Relaxed structures from a DFT study of these cases:
- (cyclopentadienyl)tris(dimethylamido)hafnium adsorbed on a full inhibitor layer of methanesulfonic acid (bound by MeSO3H + OH* → CH3SO3* + H2O; 4.2 per nm²) on amorphous HfO2 with 6.7 OH per nm²
- the reaction [CH3O3S]* + HfCp(NMe2)3 → NMe2* + [CH3O3S]Hf(C5H5)(NMe2)2* (HfCp(NMe2)3 = (cyclopentadienyl)tris(dimethylamido)hafnium) at a full inhibitor layer of methanesulfonic acid (bound by MeSO3H + OH* → CH3SO3* + H2O; 4.2 per nm²) on amorphous HfO2 with 6.7 OH per nm²
- the reaction O-H* + HfCp(NMe2)3 → O-Hf(C5H5)(NMe2)2* + HNMe2 (HfCp(NMe2)3 = (cyclopentadienyl)tris(dimethylamido)hafnium) at a full inhibitor layer of methanesulfonic acid (bound by MeSO3H + OH* → CH3SO3* + H2O; 4.2 per nm²) on amorphous HfO2 with 6.7 OH per nm²
- (cyclopentadienyl)tris(dimethylamido)hafnium adsorbed on a full inhibitor layer of methanesulfonic acid (bound by MeSO3H + OH* → CH3SO3* + H2O; 4.2 per nm²), less one molecule per cell, on amorphous HfO2 with 6.7 OH per nm²
- the reaction O-H* + HfCp(NMe2)3 → O-Hf(C5H5)(NMe2)2* + HNMe2 (HfCp(NMe2)3 = (cyclopentadienyl)tris(dimethylamido)hafnium) at a full inhibitor layer of methanesulfonic acid (bound by MeSO3H + OH* → CH3SO3* + H2O; 4.2 per nm²), less one molecule per cell, on amorphous HfO2 with 6.7 OH per nm²
- the reaction [CH3O3S]* + HfCp(NMe2)3 → NMe2* + [CH3O3S]Hf(C5H5)(NMe2)2* (HfCp(NMe2)3 = (cyclopentadienyl)tris(dimethylamido)hafnium) at a full inhibitor layer of methanesulfonic acid (bound by MeSO3H + OH* → CH3SO3* + H2O; 4.2 per nm²), less one molecule per cell, on amorphous HfO2 with 6.7 OH per nm²

They can include metastable forms and reference structures, such as a clean host or a free molecule. Learned potentials proposed many of the starting structures, and made any amorphous part.

A slab (C14H40Hf29N2O73S5), relaxed in r2SCAN+rVV10 with the first 49 atoms held:
163
Lattice="11.0452 0 0 -0.3012 10.8186 0 0 0 35" pbc="T T F"
H 3.936 6.808 6
O 4.147 7.473 6.655
H 0.503 1.544 7.021
H 2.618 3.776 7.005
O 1.034 0.885 7.479
O 1.971 3.436 7.627
H 6.892 8.544 7.691
O 1.544 9.102 7.869
O 9.528 8.735 8.066
Hf 3.057 7.979 8.209
H 4.377 10.627 8.22
O 2.018 6.307 8.3
O 4.565 9.685 8.311
O 6.901 8.257 8.61
Hf -0.088 9.996 8.559
O 10.165 4.413 8.75
Hf 2.333 1.742 8.914
O 4.261 1.958 8.916
Hf 1.026 4.792 8.981
H 6.879 6.044 8.958
O 9.872 0.572 9.287
O 6.962 5.309 9.578
O 7.571 2.533 9.751
Hf 8.725 8.243 9.782
O 1.72 0.124 9.932
Hf 5.617 9.168 10.042
O 1.548 3.061 10.13
Hf 8.717 4.309 10.109
O 3.958 7.954 10.117
Hf 5.618 2.347 10.356
O 9.403 6.454 10.389
O 10.53 9.066 10.431
O 5.564 0.263 10.567
Hf 8.797 1.012 10.78
O 7.66 9.826 10.836
O 0.983 5.385 10.872
O 5.046 4.194 10.951
O 6.887 7.56 10.973
O 9.74 2.813 11.216
Hf 6.206 5.764 11.69
O 1.466 8.172 11.661
Hf 0.733 10.249 11.7
Hf -0.152 6.857 11.828
Hf 0.517 3.438 11.92
O 7.726 4.499 11.956
O 4.279 2.079 12.061
O 6.846 1.814 12.203
Hf 3.387 7.977 12.179
O 5.192 9.052 12.168
O 9.978 0.171 12.236
O 1.003 1.471 12.301
O 4.155 6.106 12.302
Hf 3.99 4.012 12.644
O 10.323 5.041 12.635
O 2.829 10.146 12.585
Hf 5.219 0.316 12.669
O 9.382 8.092 12.767
Hf 7.354 8.723 12.8
O 2.136 3.827 13.296
O 6.694 6.894 13.454
Hf 7.432 3.149 13.62
O 5.634 4.218 13.632
O 6.659 10.474 13.644
O 0.44 9.868 13.666
Hf 10.799 1.05 13.957
O 0.384 6.85 13.962
O -0.038 3.112 14.13
O 8.846 1.776 14.169
O 2.944 7.989 14.206
O 4.357 0.338 14.57
O 8.132 4.86 14.61
Hf 2.239 10.025 14.641
Hf 10.165 5.071 14.661
Hf 10.127 8.571 14.711
O 1.725 1.13 14.946
O 7.963 8.708 14.882
H 5.662 4.885 14.959
O 6.483 2.062 15.115
Hf 7.983 0.273 15.313
Hf 1.803 3.267 15.254
O 9.658 10.497 15.295
O 3.119 5.166 15.414
Hf 7.416 6.672 15.362
Hf 1.783 6.839 15.489
O 9.461 6.809 15.589
O 0.775 4.982 15.79
O 0.963 8.71 15.791
O 5.808 5.312 15.878
O 5.675 8.138 16.027
Hf 5.076 1.192 16.175
O 3.759 2.88 16.165
O 3.701 9.563 16.468
O 9.521 3.919 16.571
O 0.322 2.357 16.736
O 6.632 0.096 16.775
O 9.042 1.561 16.942
S 4.524 8.403 16.871
Hf 4.216 4.729 16.979
O 3.648 7.204 16.962
S 9.98 2.669 17.171
O 7.6 6.44 17.549
O 1.127 6.907 17.667
O 4.233 0.95 18.18
O 7.245 4.099 18.269
O 2.531 5.025 18.282
H 5.835 9.591 18.335
S 6.961 5.485 18.487
O 5.491 5.764 18.537
C 5.085 8.816 18.481
H 9.992 8.766 18.54
H 7.291 0.554 18.672
O 4.537 3.295 18.664
S 1.533 6.024 18.767
H 9.494 10.447 18.779
C 10.045 2.811 18.901
H 5.49 7.921 18.939
H 4.235 9.221 19.027
S 3.812 2.067 19.078
O 2.393 2.193 19.217
H 9.022 2.94 19.244
H 10.682 3.652 19.154
C 10.019 9.607 19.247
H 10.462 1.88 19.278
H 0.027 9.906 19.365
O 0.44 5.43 19.484
H 3.398 7.242 19.511
O 7.393 0.49 19.634
C 2.428 7.003 19.931
H 8.665 5.673 20.04
C 7.614 5.963 20.048
H 1.846 7.902 20.127
H 7.533 7.044 20.156
H 10.266 7.318 20.393
H 5.583 1.477 20.472
N 9.411 9.242 20.529
C 4.522 1.67 20.635
H 7.07 5.429 20.825
H 2.537 6.408 20.836
H 4.016 0.783 21.014
C 10.097 8.119 21.121
Hf 8.078 10.623 21.161
H 4.35 2.516 21.299
H 0.609 1.98 21.498
H 0.04 8.413 21.511
H 9.675 3.429 21.561
H 5.131 9.514 21.554
H 0.4 0.236 21.72
N 9.655 1.318 21.661
H 8.07 2.698 21.686
C 0.008 1.214 22.011
C 9.11 2.605 22.023
H 9.531 7.705 21.957
H 7.034 7.73 22.181
C 5.97 9.682 22.213
C 6.977 8.747 22.534
H 6.003 0.988 22.848
C 6.577 0.075 22.886
H 0.175 1.337 23.095
H 9.125 2.777 23.114
C 7.899 9.374 23.41
C 7.46 10.694 23.633
H 8.788 8.925 23.826
H 8.258 0.616 24.24

A slab (C5H24Hf28O73S5), relaxed in r2SCAN+rVV10 with the first 49 atoms held:
135
Lattice="11.0452 0 0 -0.3012 10.8186 0 0 0 30" pbc="T T F"
H 3.936 6.808 6
O 4.147 7.473 6.655
H 0.503 1.544 7.021
H 2.618 3.776 7.005
O 1.034 0.885 7.479
O 1.971 3.436 7.627
H 6.892 8.544 7.691
O 1.544 9.102 7.87
O 9.528 8.735 8.066
Hf 3.057 7.979 8.209
H 4.377 10.627 8.22
O 2.018 6.307 8.3
O 4.565 9.685 8.312
O 6.901 8.257 8.61
Hf -0.088 9.996 8.559
O 10.165 4.413 8.75
Hf 2.333 1.742 8.914
O 4.261 1.958 8.916
Hf 1.026 4.792 8.981
H 6.879 6.044 8.958
O 9.872 0.572 9.287
O 6.962 5.309 9.578
O 7.571 2.533 9.751
Hf 8.725 8.243 9.782
O 1.72 0.124 9.932
Hf 5.617 9.168 10.042
O 1.548 3.061 10.13
Hf 8.717 4.309 10.109
O 3.958 7.954 10.117
Hf 5.618 2.347 10.356
O 9.403 6.454 10.389
O 10.53 9.066 10.431
O 5.564 0.263 10.567
Hf 8.797 1.012 10.78
O 7.66 9.826 10.836
O 0.983 5.385 10.872
O 5.046 4.194 10.951
O 6.887 7.56 10.973
O 9.74 2.813 11.216
Hf 6.206 5.764 11.69
O 1.466 8.172 11.661
Hf 0.733 10.249 11.7
Hf -0.152 6.857 11.828
Hf 0.517 3.438 11.92
O 7.726 4.499 11.956
O 4.279 2.079 12.061
O 6.846 1.814 12.203
Hf 3.387 7.977 12.179
O 5.192 9.052 12.168
O 9.969 0.161 12.233
O 1 1.476 12.307
O 4.158 6.113 12.361
Hf 5.223 0.308 12.643
O 10.334 5.059 12.641
O 2.802 10.173 12.556
Hf 4.034 3.946 12.763
O 9.381 8.101 12.766
Hf 7.373 8.711 12.792
O 2.099 3.968 13.242
O 6.742 6.895 13.469
Hf 7.473 3.21 13.579
O 5.748 4.301 13.609
O 6.673 10.468 13.632
O 0.421 9.881 13.673
Hf 10.757 1.038 13.934
O 0.403 6.924 13.957
O -0.064 3.106 14.106
O 8.83 1.746 14.16
O 2.981 8.115 14.261
O 4.403 0.241 14.538
O 8.277 4.83 14.592
Hf 2.228 10.079 14.644
Hf 10.291 5.136 14.651
Hf 10.124 8.596 14.711
O 1.648 1.122 14.934
O 7.98 8.734 14.89
O 6.539 2.056 15.099
O 3.778 2.999 15.074
Hf 1.775 3.172 15.141
Hf 7.96 0.286 15.265
H 5.671 4.789 15.264
O 9.625 10.541 15.335
Hf 7.497 6.624 15.36
O 1.049 5.012 15.605
O 9.54 6.832 15.614
Hf 1.829 6.963 15.561
H 5.298 8.263 15.659
Hf 4.879 1.557 15.942
O 0.929 8.78 15.855
O 6.061 5.202 16.068
O 3.476 5.969 16.09
O 5.862 7.76 16.259
O 9.685 4.072 16.645
O 6.446 0.154 16.716
O 0.285 2.304 16.754
O 3.103 10.658 16.784
O 8.945 1.757 17.001
S 10 2.761 17.208
O 3.479 8.336 17.269
Hf 4.848 6.275 17.353
H 5.898 10.33 17.394
O 7.73 6.447 17.603
O 1.231 6.708 17.709
O 4.468 2.3 17.876
S 3.35 9.662 17.892
H 7.693 9.2 17.997
O 1.829 4.37 18.248
H 1.067 9.376 18.159
O 5.297 4.481 18.516
H 7.124 2.382 18.612
S 1.895 5.755 18.638
H 9.218 8.582 18.701
O 4.46 10.043 18.725
C 8.143 8.685 18.844
C 1.869 9.687 18.83
O 3.277 6.216 18.929
S 7.46 7.058 18.927
C 10.103 2.97 18.954
S 4.941 3.144 19.021
O 5.991 7.232 19.062
H 0.008 3.459 19.153
H 1.734 10.706 19.189
H 9.262 3.587 19.269
H 10.067 1.985 19.417
C 6.475 2.419 19.487
H 1.999 8.992 19.657
H 6.259 1.414 19.849
H 7.918 9.202 19.775
H -0.029 5.749 19.978
O 8.086 6.357 20.01
O 4.036 3.119 20.124
C 1.027 5.946 20.16
H 6.902 3.04 20.273
H 1.161 6.963 20.521
H 1.451 5.232 20.864

A slab (C16H47Hf29N3O73S5), relaxed in r2SCAN+rVV10 with the first 49 atoms held:
173
Lattice="11.0452 0 0 -0.3012 10.8186 0 0 0 35" pbc="T T F"
H 3.936 6.808 6
O 4.147 7.473 6.655
H 0.503 1.544 7.021
H 2.618 3.776 7.005
O 1.034 0.885 7.479
O 1.971 3.436 7.627
H 6.892 8.544 7.691
O 1.544 9.102 7.869
O 9.528 8.735 8.066
Hf 3.057 7.979 8.209
H 4.377 10.627 8.22
O 2.018 6.307 8.3
O 4.565 9.685 8.311
O 6.901 8.257 8.61
Hf -0.088 9.996 8.559
O 10.165 4.413 8.75
Hf 2.333 1.742 8.914
O 4.261 1.958 8.916
Hf 1.026 4.792 8.981
H 6.879 6.044 8.958
O 9.872 0.572 9.287
O 6.962 5.309 9.578
O 7.571 2.533 9.751
Hf 8.725 8.243 9.782
O 1.72 0.124 9.932
Hf 5.617 9.168 10.042
O 1.548 3.061 10.13
Hf 8.717 4.309 10.109
O 3.958 7.954 10.117
Hf 5.618 2.347 10.356
O 9.403 6.454 10.389
O 10.53 9.066 10.431
O 5.564 0.263 10.567
Hf 8.797 1.012 10.78
O 7.66 9.826 10.836
O 0.983 5.385 10.872
O 5.046 4.194 10.951
O 6.887 7.56 10.973
O 9.74 2.813 11.216
Hf 6.206 5.764 11.69
O 1.466 8.172 11.661
Hf 0.733 10.249 11.7
Hf -0.152 6.857 11.828
Hf 0.517 3.438 11.92
O 7.726 4.499 11.956
O 4.279 2.079 12.061
O 6.846 1.814 12.203
Hf 3.387 7.977 12.179
O 5.192 9.052 12.168
O 9.952 0.15 12.245
O 0.983 1.466 12.295
O 4.15 6.119 12.368
Hf 5.228 0.32 12.645
O 10.324 5.054 12.643
O 2.802 10.165 12.554
Hf 4.034 3.938 12.792
O 9.373 8.091 12.768
Hf 7.372 8.724 12.782
O 2.096 3.945 13.239
O 6.727 6.919 13.481
Hf 7.467 3.245 13.572
O 5.772 4.366 13.597
O 6.688 10.48 13.607
O 0.418 9.85 13.677
Hf 10.75 1.043 13.93
O 0.373 6.909 13.96
O -0.036 3.117 14.112
O 8.84 1.787 14.16
O 2.986 8.1 14.26
O 4.381 0.276 14.534
O 8.281 4.874 14.595
Hf 10.308 5.127 14.649
Hf 2.251 10.056 14.621
Hf 10.118 8.58 14.703
O 1.635 1.082 14.873
O 3.825 3.066 14.939
O 7.982 8.732 14.888
O 6.531 2.082 15.05
Hf 7.947 0.326 15.238
Hf 1.808 3.1 15.188
Hf 7.472 6.671 15.349
O 9.622 10.54 15.342
H 5.622 4.878 15.43
O 1.124 5.003 15.591
Hf 1.854 6.943 15.58
H 5.035 7.975 15.592
O 9.521 6.824 15.665
Hf 4.881 1.625 15.924
O 0.936 8.711 15.873
O 6.08 5.311 16.177
O 5.737 7.933 16.262
O 3.592 6.428 16.368
O 6.342 0.032 16.545
O 0.089 2.203 16.578
H 5.781 9.91 16.57
O 9.632 4.075 16.68
O 3.05 10.479 16.783
O 8.761 1.779 16.984
H 0.496 0.012 17.149
O 2.752 1.922 17.144
S 9.884 2.72 17.161
Hf 5.035 6.427 17.634
O 5.333 2.672 17.703
O 7.419 6.824 17.737
H 10.232 7.546 17.749
S 2.712 0.581 17.794
O 1.34 6.646 17.791
O 1.678 4.22 18.122
H 9.146 8.928 18.133
C 0.786 10.796 18.059
H 6.594 9.086 18.375
H 0.939 9.765 18.381
C 9.602 8.008 18.503
H 5.083 10.004 18.534
S 1.92 5.548 18.613
H 3.013 8.382 18.602
O 5.815 4.748 18.818
H 0.656 0.576 18.857
C 10.137 2.794 18.908
O 3.36 5.789 18.895
S 8.33 6.87 18.933
S 5.405 3.334 19.03
C 5.734 9.275 19.01
O 3.391 0.563 19.052
H 7.613 2.627 19.104
H 0.13 3.078 19.062
H 9.914 1.814 19.325
H 9.476 3.556 19.311
O 8.928 5.605 19.254
N 5.007 8.034 19.343
H 10.168 8.202 19.413
C 3.575 8.404 19.544
C 6.776 2.552 19.788
O 4.244 3.173 19.844
H 6.491 1.511 19.932
H 6.118 9.813 19.909
H 0.069 5.516 20.034
H 3.494 9.402 19.959
O 7.613 7.479 20.051
C 1.134 5.695 20.182
H 3.109 7.708 20.236
H 8.436 9.772 20.247
H 1.303 6.695 20.578
H 6.975 3.032 20.745
H 1.579 4.941 20.831
H 4.635 5.171 20.901
H 4.659 0.69 21.285
C 8.577 9.916 21.318
H 8.914 0.186 21.505
H 7.27 5.265 21.474
Hf 5.942 8.106 21.453
H 9.576 9.525 21.583
C 5.098 5.68 21.728
H 6.319 0.306 21.806
C 5.265 0.172 22.042
C 6.471 5.709 22.049
H 2.579 10.066 21.969
N 7.52 9.3 22.077
N 4.63 9.574 22.127
C 3.268 9.498 22.615
C 4.416 6.456 22.683
H 3.348 6.592 22.726
H 2.9 8.477 22.662
H 5.07 0.676 23.002
C 6.638 6.505 23.21
C 7.639 9.674 23.47
C 5.361 6.971 23.603
H 3.182 9.938 23.621
H 7.641 10.769 23.594
H 7.575 6.735 23.693
H 8.575 9.301 23.917
H 6.805 9.288 24.057
H 5.143 7.606 24.447

A slab (C15H45Hf29N3O71S4), relaxed in r2SCAN+rVV10 with the first 49 atoms held:
167
Lattice="11.0452 0 0 -0.3012 10.8186 0 0 0 32.5" pbc="T T F"
H 3.936 6.808 6
O 4.147 7.473 6.655
H 0.503 1.544 7.021
H 2.618 3.776 7.005
O 1.034 0.885 7.479
O 1.971 3.436 7.627
H 6.892 8.544 7.691
O 1.544 9.102 7.869
O 9.528 8.735 8.066
Hf 3.057 7.979 8.209
H 4.377 10.627 8.22
O 2.018 6.307 8.3
O 4.565 9.685 8.312
O 6.901 8.257 8.61
Hf -0.088 9.996 8.559
O 10.165 4.413 8.75
Hf 2.333 1.742 8.914
O 4.261 1.958 8.916
Hf 1.026 4.792 8.981
H 6.879 6.044 8.958
O 9.872 0.572 9.287
O 6.962 5.309 9.578
O 7.571 2.533 9.751
Hf 8.725 8.243 9.782
O 1.72 0.124 9.932
Hf 5.617 9.168 10.042
O 1.548 3.061 10.13
Hf 8.717 4.309 10.109
O 3.958 7.954 10.117
Hf 5.618 2.347 10.356
O 9.403 6.454 10.389
O 10.53 9.066 10.431
O 5.564 0.263 10.567
Hf 8.797 1.012 10.78
O 7.66 9.826 10.836
O 0.983 5.385 10.872
O 5.046 4.194 10.951
O 6.887 7.56 10.973
O 9.74 2.813 11.216
Hf 6.206 5.764 11.69
O 1.466 8.172 11.661
Hf 0.733 10.249 11.7
Hf -0.152 6.857 11.828
Hf 0.517 3.438 11.92
O 7.726 4.499 11.956
O 4.279 2.079 12.061
O 6.846 1.814 12.203
Hf 3.387 7.977 12.179
O 5.192 9.052 12.168
O 10.013 0.175 12.211
O 1.037 1.493 12.352
O 4.158 6.116 12.361
O 10.336 5.032 12.638
O 2.828 10.184 12.558
Hf 5.192 0.311 12.664
Hf 4.025 3.945 12.789
O 9.361 8.103 12.768
Hf 7.352 8.723 12.781
O 2.089 3.996 13.27
Hf 7.512 3.196 13.538
O 6.722 6.907 13.46
O 5.792 4.339 13.569
O 6.67 10.482 13.607
O 0.431 9.899 13.679
O 0.368 6.898 13.94
Hf 10.796 1.049 13.953
O 8.871 1.745 14.09
O -0.031 3.11 14.209
O 2.891 8.1 14.197
O 4.367 0.3 14.599
O 8.292 4.854 14.56
Hf 2.259 10.05 14.627
Hf 10.317 5.12 14.655
Hf 10.103 8.593 14.716
O 3.889 3.114 14.947
O 7.907 8.71 14.905
O 6.603 2.048 15.05
H 5.816 4.9 14.981
O 1.67 1.12 15.075
Hf 7.958 0.314 15.231
Hf 1.836 3.182 15.245
Hf 7.527 6.62 15.294
O 9.61 10.536 15.314
Hf 1.801 6.976 15.549
O 9.529 6.819 15.644
O 1.037 5.054 15.692
O 0.822 8.734 15.822
O 6.023 5.314 15.893
Hf 4.933 1.67 15.97
O 3.53 6.152 16.038
O 3.168 9.494 16.617
O 6.427 0.119 16.656
O 9.59 4.127 16.653
O 8.86 1.801 16.885
O 0.207 2.394 16.946
H 5.867 10.095 17.045
S 9.868 2.815 17.238
O 2.819 3.525 17.17
Hf 4.43 4.931 17.177
O 7.107 7.358 17.326
H 1.133 0.19 17.415
H 6.457 3.248 17.403
O 5.507 3.079 17.453
O 3.802 0.824 17.63
O 1.504 7.007 17.798
H 2.174 3.611 17.89
S 3.011 10.259 17.876
C 1.299 10.442 18.22
H 0.869 9.444 18.281
O 5.924 5.624 18.549
H 8.527 9.38 18.48
S 6.975 6.676 18.648
H 9.639 10.733 18.629
H 8.203 0.199 18.77
O 3.361 5.789 18.833
S 1.904 6.125 18.908
C 9.712 3.001 18.977
O 3.651 9.614 18.993
C 8.7 10.322 19.028
O 1.103 4.938 19.07
H 1.531 0.165 19.163
H 5.968 1.226 19.216
H 8.684 3.294 19.184
O 8.206 6.166 19.174
H 10.403 3.778 19.292
H 5.416 8.314 19.288
H 9.93 2.041 19.443
C 6.3 7.868 19.741
H 6.542 3.481 19.992
H 7.058 8.618 19.975
H 2.387 8 20.22
C 5.946 0.94 20.273
H 9.592 8.172 20.298
H 5.84 10.682 20.331
C 1.775 7.109 20.357
H 0.724 7.361 20.48
H -0.261 9.477 20.479
N 8.759 10.108 20.461
H 4.92 1.093 20.639
H 6.028 7.328 20.647
C 9.783 9.138 20.791
C 6.61 3.108 21.022
N 6.917 1.699 21.056
H 2.126 6.509 21.193
H 5.634 3.316 21.49
H 7.369 3.691 21.542
H 9.658 3.252 21.845
H 0.233 1.117 21.876
H 9.825 8.951 21.868
Hf 8.165 0.392 21.952
C 9.605 2.426 22.538
C 10.459 1.304 22.554
H 7.748 8.134 22.614
N 6.588 9.869 22.853
H 6.055 7.834 23.023
C 6.908 8.508 23.206
H 5.489 0.551 23.296
H 4.528 9.728 23.306
C 10.034 0.45 23.602
C 8.661 2.277 23.587
C 5.414 10.332 23.559
H 7.864 2.964 23.825
H 10.182 10.326 23.878
C 8.93 1.061 24.248
H 7.17 8.397 24.272
H 5.536 10.282 24.654
H 8.378 0.65 25.079

A slab (C15H45Hf29N3O71S4), relaxed in r2SCAN+rVV10 with the first 49 atoms held:
167
Lattice="11.0452 0 0 -0.3012 10.8186 0 0 0 32.5" pbc="T T F"
H 3.936 6.808 6
O 4.147 7.473 6.655
H 0.503 1.544 7.021
H 2.618 3.776 7.005
O 1.034 0.885 7.479
O 1.971 3.436 7.627
H 6.892 8.544 7.691
O 1.544 9.102 7.869
O 9.528 8.735 8.066
Hf 3.057 7.979 8.209
H 4.377 10.627 8.22
O 2.018 6.307 8.3
O 4.565 9.685 8.312
O 6.901 8.257 8.61
Hf -0.088 9.996 8.559
O 10.165 4.413 8.75
Hf 2.333 1.742 8.914
O 4.261 1.958 8.916
Hf 1.026 4.792 8.981
H 6.879 6.044 8.958
O 9.872 0.572 9.287
O 6.962 5.309 9.578
O 7.571 2.533 9.751
Hf 8.725 8.243 9.782
O 1.72 0.124 9.932
Hf 5.617 9.168 10.042
O 1.548 3.061 10.13
Hf 8.717 4.309 10.109
O 3.958 7.954 10.117
Hf 5.618 2.347 10.356
O 9.403 6.454 10.389
O 10.53 9.066 10.431
O 5.564 0.263 10.567
Hf 8.797 1.012 10.78
O 7.66 9.826 10.836
O 0.983 5.385 10.872
O 5.046 4.194 10.951
O 6.887 7.56 10.973
O 9.74 2.813 11.216
Hf 6.206 5.764 11.69
O 1.466 8.172 11.661
Hf 0.733 10.249 11.7
Hf -0.152 6.857 11.828
Hf 0.517 3.438 11.92
O 7.726 4.499 11.956
O 4.279 2.079 12.061
O 6.846 1.814 12.203
Hf 3.387 7.977 12.179
O 5.192 9.052 12.168
O 10.011 0.175 12.213
O 1.036 1.492 12.353
O 4.157 6.117 12.362
O 10.338 5.029 12.642
O 2.83 10.187 12.562
Hf 5.186 0.31 12.667
Hf 4.028 3.944 12.794
O 9.363 8.101 12.763
Hf 7.351 8.73 12.777
O 2.089 4.002 13.268
Hf 7.503 3.195 13.539
O 6.716 6.912 13.452
O 5.792 4.345 13.582
O 6.666 10.486 13.609
O 0.434 9.9 13.677
O 0.371 6.892 13.938
Hf 10.793 1.047 13.954
O 8.869 1.751 14.103
O -0.027 3.105 14.214
O 2.895 8.104 14.199
O 4.365 0.313 14.607
O 8.289 4.855 14.552
Hf 2.257 10.058 14.634
Hf 10.314 5.106 14.659
Hf 10.104 8.591 14.708
O 3.888 3.096 14.923
O 7.912 8.708 14.889
H 5.818 4.903 15.034
O 1.663 1.121 15.086
O 6.605 2.058 15.072
Hf 7.958 0.314 15.238
Hf 1.844 3.182 15.235
Hf 7.531 6.621 15.273
O 9.608 10.527 15.301
Hf 1.794 6.977 15.531
O 9.531 6.814 15.638
O 1.032 5.046 15.699
O 0.825 8.737 15.816
O 6.03 5.335 15.933
Hf 4.931 1.678 15.985
O 3.52 6.132 16.03
O 6.417 0.103 16.648
O 9.546 4.046 16.624
O 3.175 9.506 16.61
O 8.871 1.706 16.925
O 0.2 2.37 17.011
H 5.832 10.068 16.991
O 2.842 3.499 17.159
Hf 4.413 4.963 17.212
S 9.847 2.762 17.259
H 6.465 3.298 17.344
O 7.13 7.416 17.276
O 5.519 3.127 17.447
H 1.191 0.209 17.651
O 3.845 0.809 17.673
O 1.498 7.037 17.761
H 2.199 3.53 17.884
S 3.084 10.23 17.899
H 0.968 9.374 18.331
C 1.397 10.373 18.362
O 5.786 5.873 18.588
S 7.004 6.728 18.59
O 3.244 5.716 18.854
S 1.803 6.117 18.87
O 3.801 9.546 18.946
C 9.614 2.988 18.988
O 0.935 4.977 18.976
O 8.177 6.028 19.016
H 8.572 3.268 19.138
H 6.226 1.2 19.334
H 10.274 3.782 19.323
H 5.729 8.53 19.375
H 1.405 10.799 19.367
H 9.832 2.042 19.48
H 1.444 2.224 19.602
C 6.635 8.028 19.714
H 7.483 8.71 19.718
H 5.552 3.418 19.922
H 2.325 7.963 20.197
H 2.913 2.9 20.316
C 1.665 7.105 20.317
C 6.255 0.933 20.399
H 0.624 7.412 20.404
H 5.722 10.69 20.471
C 1.916 2.518 20.552
H 7.29 1.09 20.748
H 6.491 7.583 20.697
H 0.157 0.517 20.893
C 5.618 3.139 20.982
H 1.319 3.349 20.955
N 5.316 1.726 21.168
H 1.962 6.497 21.17
H 6.643 3.374 21.312
H 4.294 9.065 21.253
N 1.988 1.411 21.491
H 4.93 3.768 21.548
C 0.662 0.923 21.787
H 0.014 1.73 22.166
C 4.046 9.445 22.231
H 1.839 9.182 22.294
Hf 3.8 1.123 22.406
H 0.685 0.137 22.542
C 2.745 9.516 22.776
H 6.006 10.136 23.036
C 4.941 10.018 23.167
H 1.705 3.234 23.482
N 3.729 2.734 23.653
H 2.763 4.59 23.922
C 2.829 10.131 24.045
H 5.783 2.529 24.052
C 2.584 3.513 24.065
H 5.159 4.168 24.254
C 4.188 10.443 24.288
C 4.916 3.103 24.394
H 2.003 10.348 24.708
H 2.347 3.369 25.131
H 4.879 0.111 25.17
H 4.803 2.934 25.477
